Relaxed structures from a DFT study of gaseous GaCl2(NH2); name: amidodichlorogallium

They can include metastable forms and fragments. An ion may have rearranged or come apart. Learned potentials proposed many of the starting structures.

The neutral form of GaCl2(NH2) (2 Cl, 1 Ga, 2 H and 1 N atoms, singlet), relaxed in ωB97X-D3(BJ):
6
pbc="F F F"
Ga 0.596 -0.121 -0.383
Cl 0.891 -1.971 -1.378
Cl 2.104 1.363 -0.526
N -0.902 0.189 0.551
H -1.064 1.039 1.062
H -1.625 -0.498 0.674

The cation of GaCl2(NH2) (2 Cl, 1 Ga, 2 H and 1 N atoms, charge +1, doublet), relaxed in ωB97X-D3(BJ):
6
pbc="F F F"
Ga 0.814 -0.072 -0.555
Cl 0.609 -1.705 -1.794
Cl 2.085 1.467 -0.041
N -0.854 0.076 0.581
H -1.014 0.814 1.274
H -1.64 -0.579 0.535

The anion of GaCl2(NH2) (2 Cl, 1 Ga, 2 H and 1 N atoms, charge -1, doublet), relaxed in ωB97X-D3(BJ):
6
pbc="F F F"
Ga 0.823 -0.397 -0.451
Cl -0.432 -0.593 -2.357
Cl 1.763 1.691 -0.381
N -0.408 -0.482 1.007
H -1.351 -0.61 0.657
H -0.395 0.391 1.524
